Relaxed structures from a DFT study of interstitial H in amorphous In-Ga-Zn oxide (In:Ga:Zn = 2:1:2)

They can include metastable forms and reference structures, such as a clean host or a free molecule. Learned potentials proposed many of the starting structures, and made any amorphous part.

A periodic cell (Ga14HIn28O91Zn28, charge -1), relaxed in r2SCAN:
162
Lattice="12.6937 0 0 0 12.6937 0 0 0 12.6937" pbc="T T T"
Zn 12.253 4.322 0.027
In 10.513 9.198 0.141
O 9.997 0.339 0.167
O 6.897 8.017 0.444
Zn 6.949 9.917 0.401
O 8.864 10.509 0.541
O 0.387 12.592 0.546
Ga 5.582 6.593 0.551
O 3.792 6.689 0.828
O 2.78 1.784 1.182
In 2.702 4.862 1.197
In 1.114 10.668 1.182
Ga 4.607 2.114 1.321
O 2.537 9.114 1.266
In 11.55 1.205 1.395
O 5.862 11.242 1.374
O 4.601 3.936 1.539
Ga 9.115 12.027 1.559
In 8.077 2.835 1.727
O 11.808 5.1 1.712
In 12.203 7.261 1.668
O 10.092 7.802 1.719
O 12.039 9.702 1.722
In 8.246 6.908 1.911
O 7.937 0.76 2.065
O 1.527 6.559 2.09
O 6.263 6.184 2.224
In 4.031 10.664 2.211
O 10.114 2.706 2.277
O 5.174 1.074 2.717
Ga 2.907 7.783 2.666
O 10.594 12.258 2.72
O 2.222 11.536 2.781
Ga 6.479 12.35 2.819
O 4.522 8.806 2.926
O 2.075 3.861 2.968
Ga 10.665 4.334 2.954
O 12.646 1.591 3.105
In 1.952 1.75 3.061
O 8.07 11.338 3.173
O 7.125 3.662 3.271
O 9.271 5.522 3.271
Zn 11.38 10.525 3.39
In 5.228 4.688 3.46
In 0.847 5.328 3.715
O 7.785 8.133 3.694
O 3.779 6.377 3.808
O 12.135 7.017 3.791
Zn 10.18 7.259 3.992
In 5.789 7.601 4.002
O 5.141 11.531 3.995
In 9.223 0.541 4.051
O 1.924 8.525 4.278
O 11.829 4.19 4.466
O 10.4 9.151 4.472
Zn 1.827 10.644 4.469
In 8.522 9.902 4.562
In 4.74 0.869 4.827
O 7.2 0.913 4.803
Zn 11.961 2.193 4.794
O 4.93 3.055 4.843
O 2.668 1.154 4.925
Zn 6.923 2.849 4.996
Zn 12.594 8.563 4.978
O 12.598 10.644 4.95
O 10.051 2.097 5.096
Zn 8.178 5.447 5.062
O 6.296 5.859 5.11
In 2.968 7.265 5.688
O 9.559 11.897 5.664
O 1.235 5.654 5.756
O 9.83 6.239 5.764
O 4.927 8.286 5.911
In 4.966 10.435 5.858
O 7.129 10.388 6.039
O 2.96 10.848 5.989
O 12.682 1.02 6.177
O 7.96 3.831 6.308
In 11.817 5.461 6.29
Ga 1.735 1.43 6.517
Zn 4.248 3.709 6.53
In 11.589 11.848 6.543
Ga 9.521 2.89 6.626
O 11.962 7.621 6.597
O 5.34 12.475 6.605
In 7.539 12.538 6.552
O 3.74 5.581 6.811
Zn 5.763 6.731 6.998
O 2.242 3.158 7.08
In 9.949 7.685 7.262
O 10.859 3.879 7.387
Ga 2.053 5.005 7.447
Zn 1.929 10.101 7.374
O 7.745 7.631 7.533
O 2.135 8.154 7.468
O 5.275 2.438 7.556
O 8.551 1.699 7.742
O 9.845 9.62 7.901
In 7.776 9.69 7.949
O 0.202 10.849 7.93
O 2.453 0.713 8.088
Zn 4.442 0.709 8.069
Zn 0.398 7.66 8.158
In 6.983 3.332 8.33
O 6.303 5.35 8.294
O 0.519 5.669 8.313
O 8.001 11.843 8.424
O 10.869 12.327 8.504
Ga 9.433 0.585 8.988
Zn 7.977 6.229 8.978
O 10.052 6.417 8.993
O 4.665 7.364 9.028
O 6.034 10.214 8.958
Zn 1.376 12.02 9.03
Zn 11.211 10.319 9.137
Zn 2.258 2.619 9.172
O 2.885 4.635 9.303
Zn 3.036 8.353 9.26
O 2.629 10.404 9.259
In 10.537 4.272 9.42
O 12.055 8.39 9.614
O 0.466 3.249 9.723
O 8.415 4.302 9.661
O 5.36 0.399 9.783
In 4.773 5.373 9.76
Ga 6.701 11.835 9.795
O 10.473 2.127 10.029
O 5.813 3.409 10.223
In 5.9 8.546 10.253
In 1.133 5.286 10.375
O 0.594 0.405 10.536
O 8.401 0.402 10.522
Ga 12.249 1.975 10.615
Ga 10.97 7.148 10.572
O 2 7.333 10.705
O 3.134 1.942 10.788
Ga 4.968 1.915 10.814
O 11.578 5.343 10.953
Zn 0.619 8.679 11.106
Zn 3.084 10.602 11.104
O 10.803 10.691 11.122
O 9.585 8.106 11.289
Zn 7.262 4.336 11.399
Zn 7.845 7.384 11.44
O 4.291 9.109 11.438
O 6.815 11.15 11.51
Zn 9.102 11.596 11.523
O 5.807 5.719 11.631
Zn 12.304 11.737 11.584
Zn 9.291 1.77 11.657
O 1.103 10.391 11.747
In 2.089 0.776 12.192
O 1.44 4.654 12.319
O 12.071 7.75 12.31
Zn 3.004 7.988 12.333
O 12.032 2.432 12.406
O 8.203 3.061 12.444
Zn 5.38 12.199 12.395
O 5.48 1.462 12.534
H 9.33 5.539 12.548
O 3.446 11.875 12.501
O 8.408 5.806 12.656

A periodic cell (Ga14HIn28O91Zn28, charge -1), relaxed in HSE06:
162
Lattice="12.6937 0 0 0 12.6937 0 0 0 12.6937" pbc="T T T"
Zn 12.256 4.332 0.019
In 10.516 9.194 0.141
O 10.008 0.357 0.182
Zn 6.973 9.934 0.401
Ga 5.587 6.579 0.545
O 6.878 8.028 0.46
O 8.886 10.529 0.54
O 0.405 12.58 0.557
O 3.8 6.683 0.825
O 2.785 1.749 1.214
In 2.69 4.892 1.203
In 1.126 10.645 1.184
Ga 4.601 2.116 1.335
O 2.563 9.106 1.262
In 11.567 1.207 1.392
O 5.854 11.236 1.388
O 4.56 3.932 1.57
Ga 9.129 12.04 1.565
In 8.108 2.821 1.729
O 11.786 5.128 1.693
In 12.184 7.265 1.669
O 10.073 7.815 1.717
O 12.042 9.705 1.718
In 8.236 6.914 1.923
O 7.953 0.759 2.08
O 1.517 6.579 2.098
O 6.263 6.179 2.217
In 4.041 10.651 2.236
O 10.134 2.734 2.261
O 5.196 1.079 2.721
Ga 2.901 7.789 2.683
O 10.591 12.268 2.733
O 2.228 11.475 2.782
Ga 6.487 12.353 2.82
O 2.028 3.898 2.949
Ga 10.666 4.36 2.945
O 4.507 8.81 2.965
O 12.65 1.594 3.096
In 1.939 1.817 3.069
O 7.123 3.65 3.24
O 8.072 11.339 3.175
O 9.268 5.539 3.277
Zn 11.369 10.519 3.39
In 5.244 4.688 3.453
In 0.84 5.367 3.728
O 7.749 8.134 3.688
O 3.778 6.377 3.812
O 12.124 7.035 3.784
Zn 10.174 7.265 4.004
In 5.769 7.583 4.007
O 5.145 11.539 3.993
In 9.228 0.519 4.073
O 1.917 8.501 4.3
O 11.824 4.211 4.457
O 10.361 9.162 4.468
In 8.486 9.887 4.542
Zn 1.813 10.624 4.481
In 4.736 0.874 4.811
O 7.216 0.906 4.807
Zn 11.948 2.201 4.776
O 4.937 3.054 4.829
O 2.672 1.182 4.905
Zn 6.931 2.845 4.971
Zn 12.583 8.558 4.998
O 12.582 10.631 4.954
O 10.045 2.09 5.094
Zn 8.175 5.455 5.079
O 6.289 5.856 5.102
In 2.973 7.275 5.704
O 9.564 11.907 5.685
O 1.212 5.66 5.759
O 9.827 6.255 5.778
In 4.96 10.439 5.834
O 4.924 8.297 5.903
O 7.125 10.39 6.034
O 2.964 10.825 5.986
O -0.001 1.026 6.158
O 7.964 3.822 6.294
In 11.806 5.461 6.289
Ga 1.741 1.445 6.504
Zn 4.247 3.706 6.516
In 11.599 11.865 6.54
In 7.529 12.529 6.543
Ga 9.52 2.89 6.62
O 11.951 7.607 6.612
O 5.336 12.479 6.578
O 3.722 5.581 6.793
Zn 5.736 6.747 7.025
O 2.245 3.167 7.061
In 9.95 7.68 7.285
O 10.844 3.896 7.388
Ga 2.051 5.002 7.441
Zn 1.944 10.097 7.399
O 5.284 2.443 7.548
O 7.747 7.644 7.538
O 2.15 8.15 7.496
O 8.555 1.715 7.748
O 9.835 9.605 7.918
In 7.784 9.699 7.935
O 0.201 10.871 7.917
O 2.462 0.738 8.07
Zn 4.461 0.711 8.062
Zn 0.41 7.635 8.162
In 6.983 3.326 8.322
O 6.304 5.329 8.283
O 0.529 5.652 8.317
O 7.981 11.86 8.413
O 10.86 12.332 8.487
Ga 9.426 0.582 8.971
Zn 7.967 6.219 8.958
O 10.034 6.413 8.999
O 4.689 7.331 8.984
O 6.075 10.193 8.978
Zn 1.379 12.049 9.018
Zn 11.219 10.321 9.124
Zn 2.272 2.616 9.178
O 2.901 4.632 9.302
Zn 3.067 8.348 9.305
O 2.619 10.452 9.251
In 10.516 4.275 9.42
O 12.048 8.373 9.61
O 0.494 3.244 9.739
O 8.407 4.297 9.655
O 5.38 0.402 9.777
In 4.787 5.354 9.752
Ga 6.704 11.822 9.806
O 10.491 2.147 10.033
O 5.814 3.393 10.213
In 5.914 8.5 10.221
In 1.146 5.271 10.371
O 0.6 0.413 10.548
O 8.435 0.382 10.52
Ga 12.261 1.985 10.626
Ga 10.966 7.14 10.57
O 1.972 7.31 10.702
O 3.141 1.925 10.801
Ga 4.97 1.905 10.817
O 11.576 5.338 10.933
Zn 0.601 8.662 11.104
Zn 3.074 10.606 11.096
O 10.836 10.683 11.128
O 9.595 8.102 11.3
O 4.207 9.031 11.275
Zn 7.257 4.32 11.399
Zn 7.855 7.399 11.473
O 6.794 11.162 11.523
Zn 9.161 11.61 11.531
Zn 9.299 1.777 11.647
O 5.792 5.692 11.632
Zn 12.342 11.725 11.591
O 1.113 10.362 11.764
In 2.1 0.77 12.208
O 1.445 4.671 12.322
O 12.06 7.748 12.324
Zn 2.995 7.966 12.333
O 12.048 2.434 12.416
Zn 5.379 12.212 12.416
O 5.466 1.474 12.544
O 8.199 3.051 12.452
O 3.45 11.875 12.48
H 9.317 5.558 12.566
O 8.397 5.812 12.676

A periodic cell (Ga14In28O91Zn28), relaxed in r2SCAN:
161
Lattice="12.6937 0 0 0 12.6937 0 0 0 12.6937" pbc="T T T"
Zn 12.141 4.342 0.111
O 3.851 6.416 0.129
In 10.349 9.1 0.146
O 10.066 0.272 0.169
Ga 5.638 6.454 0.352
O 8.798 10.561 0.541
Zn 6.929 9.961 0.559
O 0.376 12.588 0.603
O 8.319 5.362 0.658
In 2.698 4.933 1.116
O 2.793 1.946 1.184
In 1.193 10.676 1.195
Ga 4.656 2.229 1.264
O 4.684 4.074 1.383
O 2.715 9.152 1.381
In 11.578 1.228 1.468
O 5.858 11.354 1.466
In 8.216 3.261 1.589
Ga 9.074 12.12 1.591
In 12.182 7.345 1.725
O 12.093 9.672 1.713
O 11.941 5.18 1.826
O 10.018 7.817 1.764
O 8.027 0.97 2.129
O 6.108 6.516 2.14
O 1.629 6.735 2.075
O 10.195 2.851 2.224
In 8.278 6.739 2.203
In 4.041 10.923 2.39
O 5.152 1.265 2.72
O 10.599 12.309 2.738
Ga 2.817 8.03 2.941
O 2.138 11.549 2.876
Ga 6.482 12.628 2.873
O 2.241 4.058 3
O 0.063 1.754 3.09
In 2.079 1.96 3.11
Ga 10.804 4.377 3.052
O 7.16 3.898 3.185
O 8.029 11.456 3.154
In 5.223 4.85 3.332
Zn 11.409 10.555 3.349
O 9.433 5.551 3.519
O 4.389 9.197 3.473
O 7.721 8.264 3.635
In 0.946 5.469 3.746
O 3.81 6.593 3.835
O 12.204 7.11 3.842
In 9.188 0.64 4.051
In 5.753 7.735 4.053
O 5.137 11.829 4.077
Zn 10.283 7.284 4.186
O 11.978 4.25 4.55
O 1.859 8.61 4.498
O 10.406 9.198 4.466
In 8.546 10.002 4.517
Zn 1.764 10.816 4.63
O 4.874 3.282 4.675
O 7.132 1.01 4.832
Zn 12.011 2.22 4.794
Zn 6.891 2.995 4.852
O 2.707 1.232 4.95
O 10.091 2.177 5.038
O 12.532 10.728 4.984
In 4.801 1.083 5.133
O 6.38 5.975 5.07
Zn 12.579 8.659 5.087
Zn 8.246 5.49 5.205
In 4.908 10.431 5.684
O 9.499 11.956 5.653
O 1.328 5.81 5.804
O 9.898 6.286 5.935
In 2.994 7.377 5.865
O 7.1 10.363 5.981
O 4.956 8.297 6.07
O 2.926 10.84 6.119
O 12.663 1.031 6.183
O 8 3.819 6.261
Zn 4.265 3.836 6.427
In 11.901 5.477 6.382
Ga 1.705 1.549 6.479
In 7.433 12.528 6.545
Ga 9.546 2.867 6.613
In 11.542 11.857 6.555
O 12.029 7.677 6.692
O 5.265 12.324 6.748
O 3.791 5.681 6.929
O 2.248 3.274 7.001
Zn 5.891 6.735 6.959
O 5.354 2.354 7.067
O 10.89 3.837 7.386
In 10.041 7.704 7.439
Ga 2.091 5.06 7.494
O 7.774 7.565 7.646
Zn 2.034 10.145 7.649
O 8.554 1.65 7.7
O 2.245 8.201 7.794
In 7.735 9.651 7.879
O 9.814 9.655 7.908
O 0.188 10.82 7.995
O 2.313 0.872 8.071
In 6.904 3.186 8.136
O 6.295 5.244 8.179
O 0.508 5.653 8.328
Zn 0.439 7.66 8.279
Zn 4.04 12.496 8.272
O 7.961 11.82 8.391
O 10.856 12.297 8.536
Zn 8.053 5.951 8.76
Ga 9.355 0.494 8.964
O 10.029 6.295 9.037
Zn 1.104 12.281 8.955
Zn 2.215 2.631 9.131
O 6.158 10.106 9.088
Zn 11.216 10.293 9.144
O 2.816 11.188 9.165
O 2.891 4.647 9.348
In 10.567 4.154 9.42
O 4.95 7.346 9.435
O 8.404 4.114 9.519
Zn 3.128 7.965 9.521
O 11.906 8.317 9.642
O 5.338 0.307 9.722
O 0.376 3.214 9.704
In 4.865 5.301 9.739
Ga 6.737 11.808 9.87
O 10.411 2.019 10.043
O 5.711 3.28 10.045
In 1.081 5.192 10.432
O 8.34 0.199 10.562
O 0.475 0.396 10.629
Ga 10.885 7.03 10.644
Ga 4.859 1.796 10.709
Ga 12.185 1.966 10.675
In 5.707 8.889 10.683
O 3.035 1.89 10.753
O 1.78 7.216 10.78
O 11.529 5.252 10.989
Zn 2.841 10.82 11.027
Zn 0.477 8.62 11.146
O 3.711 9.12 11.12
Zn 7.271 3.958 11.187
O 10.821 10.535 11.173
O 9.345 7.858 11.315
O 6.328 5.676 11.443
O 6.404 10.927 11.528
Zn 9.265 11.575 11.555
Zn 9.342 1.671 11.688
Zn 12.256 11.698 11.69
O 1.027 10.318 11.76
Zn 8.099 6.624 11.928
In 2.025 0.87 12.277
O 11.905 7.696 12.323
O 11.907 2.45 12.439
O 7.997 2.731 12.355
O 1.345 4.522 12.365
O 5.343 1.419 12.451
Zn 2.863 8.001 12.459
O 6.53 8.151 12.536
Zn 5.201 12.175 12.465
O 3.259 11.861 12.635
